Relaxed structures: P63/mmc Zn(0001) on P21/c La2Si2O7(001)

8 cells of Zn(0001) on 1 of La2Si2O7(001), with [11-20] along [100]; the film is strained by +3.2% and −3.9% in the plane and +1.2% along its normal. The learned potential PET-MAD placed the film on the substrate, for up to three pairs of terminations. DFT then relaxed up to 6 Å on each side of the interface, with the rest of the substrate held and the rest of the film rigid, and the same atoms of each slab alone.

The interface (La12O42Si12Zn40), relaxed in r2SCAN+rVV10:
106
Lattice="5.4243 0 0 0 8.7458 0 0 0 44.8" pbc="T T F"
O 3.498 3.251 6.786
La 1.684 2.153 7.324
O 0.544 3.92 7.41
Si 4.408 4.219 7.729
O 4.05 5.777 7.764
O 1.246 6.981 8.935
O 0.098 1.232 8.998
La 4.316 7.543 9.021
O 2.94 1.236 9.232
O 4.152 3.617 9.273
Si 4.285 2.062 9.699
Si 1.471 6.635 10.477
O 1.414 5.079 10.948
O 2.853 7.35 10.981
La 1.464 0.928 11.246
O 0.222 7.448 11.203
O 4.529 1.913 11.284
O 1.965 2.873 12.376
Si 1.575 4.435 12.439
La 4.201 7.076 13.126
O 0.219 4.668 13.32
O 2.808 5.109 13.254
O 2.728 0.295 13.417
O 0.138 0.736 13.483
La 4.169 2.703 13.61
Si 1.371 0.062 14.297
O 0.981 7.246 14.361
O 3.78 6.428 15.425
La 1.494 5.317 15.481
O 2.77 3.097 15.616
O 1.542 0.685 15.79
O 0.181 3.019 15.873
Si 1.545 2.225 16.297
Si 4.066 6.52 17.008
O 0.006 5.727 17.432
O 4.07 8.061 17.514
O 2.841 5.648 17.688
La 4.117 3.428 17.824
O 1.832 2.318 17.879
O 4.63 1.5 18.944
Si 4.24 8.684 19.008
La 1.442 6.043 19.695
O 0.049 8.01 19.822
O 2.884 8.451 19.888
O 5.393 4.078 19.985
O 2.803 3.637 20.051
La 1.41 1.67 20.178
Si 4.04 4.285 20.888
O 3.675 5.853 20.974
O 1.104 6.836 21.967
La 4.16 7.831 22.018
O 5.397 1.297 22.142
O 2.751 1.384 22.363
O 4.187 3.648 22.388
Si 4.14 2.093 22.867
Si 1.348 6.681 23.547
O 1.354 5.112 23.963
O 2.688 7.492 24.032
O 0.135 7.568 24.231
La 1.302 1.158 24.349
O 4.35 1.743 24.417
Si 1.338 4.582 25.528
O 1.458 2.98 25.639
La 4.066 6.988 26.014
O 5.404 5.164 26.187
O 2.585 5.321 26.248
Zn 1.352 2.575 28.033
Zn 2.705 4.822 28.284
Zn 5.376 4.809 28.257
Zn 2.708 0.406 28.558
Zn 5.399 0.419 28.564
Zn 4.049 2.626 28.56
Zn 1.325 6.958 28.862
Zn 4.053 6.927 29.087
Zn 2.672 2.003 30.966
Zn 5.42 2.002 30.976
Zn 1.333 4.142 30.986
Zn 4.048 4.162 31.014
Zn 1.336 8.562 31.07
Zn 0.005 6.315 31.23
Zn 2.662 6.311 31.215
Zn 4.046 8.57 31.153
Zn 2.693 0.497 33.475
Zn 5.405 0.497 33.475
Zn 1.337 2.684 33.475
Zn 4.049 2.684 33.475
Zn 2.693 4.87 33.475
Zn 5.405 4.87 33.475
Zn 1.337 7.057 33.475
Zn 4.049 7.057 33.475
Zn 2.686 1.984 35.777
Zn 5.398 1.984 35.777
Zn 1.329 4.171 35.777
Zn 4.042 4.171 35.777
Zn 2.686 6.357 35.777
Zn 5.398 6.357 35.777
Zn 1.329 8.544 35.777
Zn 4.042 8.544 35.777
Zn 2.675 0.485 38.17
Zn 5.387 0.485 38.17
Zn 1.319 2.671 38.17
Zn 4.031 2.671 38.17
Zn 2.675 4.858 38.17
Zn 5.387 4.858 38.17
Zn 1.319 7.044 38.17
Zn 4.031 7.044 38.17

The strained slab of P63/mmc Zn(0001) alone (Zn40), relaxed in r2SCAN+rVV10:
40
Lattice="5.4243 0 0 0 8.7458 0 0 0 22.4" pbc="T T F"
Zn 2.699 0.508 6.41
Zn 5.411 0.508 6.411
Zn 1.342 2.695 6.411
Zn 4.054 2.695 6.411
Zn 2.698 4.881 6.409
Zn 5.411 4.881 6.409
Zn 1.342 7.067 6.412
Zn 4.054 7.067 6.41
Zn 2.7 1.978 8.858
Zn 5.412 1.978 8.858
Zn 1.343 4.165 8.857
Zn 4.056 4.165 8.856
Zn 2.7 6.351 8.858
Zn 5.412 6.351 8.857
Zn 1.344 8.537 8.857
Zn 4.056 8.537 8.857
Zn 2.702 0.51 11.196
Zn 5.414 0.51 11.196
Zn 1.346 2.697 11.196
Zn 4.058 2.697 11.196
Zn 2.702 4.883 11.196
Zn 5.414 4.883 11.196
Zn 1.346 7.07 11.196
Zn 4.058 7.07 11.196
Zn 2.695 1.997 13.498
Zn 5.407 1.997 13.498
Zn 1.339 4.184 13.498
Zn 4.051 4.184 13.498
Zn 2.695 6.37 13.498
Zn 5.407 6.37 13.498
Zn 1.339 8.557 13.498
Zn 4.051 8.557 13.498
Zn 2.684 0.498 15.891
Zn 5.396 0.498 15.891
Zn 1.328 2.684 15.891
Zn 4.04 2.684 15.891
Zn 2.684 4.871 15.891
Zn 5.396 4.871 15.891
Zn 1.328 7.057 15.891
Zn 4.04 7.057 15.891

The interface (La12O42Si12Zn40), relaxed in r2SCAN+rVV10:
106
Lattice="5.4243 0 0 0 8.7458 0 0 0 46.08" pbc="T T F"
O 5.419 4.089 7
O 2.74 3.845 7.169
La 1.495 5.597 7.25
Si 4.106 4.247 7.899
O 3.914 5.895 8.135
O 4.29 3.49 9.332
O 1.218 6.728 9.297
La 4.183 7.782 9.533
O 0.071 1.001 9.586
O 3.008 1.152 9.92
Si 4.346 2.062 10.104
Si 1.401 6.577 10.903
O 1.389 5.036 11.376
O 2.753 7.328 11.394
O 0.139 7.409 11.539
La 1.412 0.993 11.647
O 4.686 2.287 11.68
O 1.965 2.873 12.818
Si 1.575 4.435 12.881
La 4.201 7.076 13.568
O 2.808 5.109 13.696
O 0.219 4.668 13.762
O 2.728 0.295 13.859
O 0.138 0.736 13.925
La 4.169 2.703 14.052
Si 1.371 0.062 14.739
O 0.981 7.246 14.803
La 1.494 5.317 15.923
O 3.78 6.428 15.867
O 2.77 3.097 16.058
O 1.542 0.685 16.232
O 0.181 3.019 16.315
Si 1.545 2.225 16.739
Si 4.066 6.52 17.45
O 0.006 5.727 17.874
O 4.07 8.061 17.956
O 2.841 5.648 18.131
O 1.832 2.318 18.322
La 4.117 3.428 18.266
O 4.63 1.5 19.386
Si 4.24 8.684 19.45
La 1.442 6.043 20.137
O 0.049 8.01 20.264
O 2.884 8.451 20.33
O 5.393 4.078 20.427
O 2.803 3.637 20.493
La 1.41 1.67 20.62
Si 4.036 4.321 21.303
O 3.629 5.873 21.35
O 0.925 6.504 22.459
La 4.191 7.775 22.507
O 0.026 1.341 22.685
O 2.822 1.424 22.808
O 4.207 3.719 22.823
Si 4.178 2.174 23.296
Si 1.271 6.705 24.026
O 2.599 7.618 24.25
O 0.112 7.72 24.586
La 1.406 0.948 24.691
O 1.368 5.249 24.739
O 4.319 1.998 24.912
O 1.625 2.943 26.06
Si 1.447 4.578 26.208
La 4.058 3.117 26.952
O 0.094 4.878 27.033
O 2.768 5.044 27.016
Zn 0.056 5.522 29.004
Zn 2.776 5.544 29.005
Zn 0.045 1.173 29.642
Zn 1.41 7.662 29.628
Zn 4.129 7.674 29.603
Zn 2.78 1.167 29.654
Zn 1.421 3.385 29.783
Zn 4.126 3.486 30.03
Zn 1.413 0.466 32.037
Zn 1.413 4.891 32.048
Zn 4.127 0.47 32.072
Zn 0.074 2.677 32.14
Zn 2.756 2.678 32.143
Zn 0.063 7.038 32.068
Zn 2.765 7.037 32.058
Zn 4.127 4.908 32.209
Zn 0.06 1.207 34.461
Zn 2.772 1.207 34.461
Zn 1.416 3.393 34.461
Zn 4.128 3.393 34.461
Zn 0.06 5.58 34.461
Zn 2.772 5.58 34.461
Zn 1.416 7.766 34.461
Zn 4.128 7.766 34.461
Zn 1.409 0.507 36.763
Zn 4.121 0.507 36.763
Zn 0.053 2.694 36.763
Zn 2.765 2.694 36.763
Zn 1.409 4.88 36.763
Zn 4.121 4.88 36.763
Zn 0.053 7.067 36.763
Zn 2.765 7.067 36.763
Zn 0.042 1.194 39.156
Zn 2.754 1.194 39.156
Zn 1.398 3.381 39.156
Zn 4.11 3.381 39.156
Zn 0.042 5.567 39.156
Zn 2.754 5.567 39.156
Zn 1.398 7.753 39.156
Zn 4.11 7.753 39.156
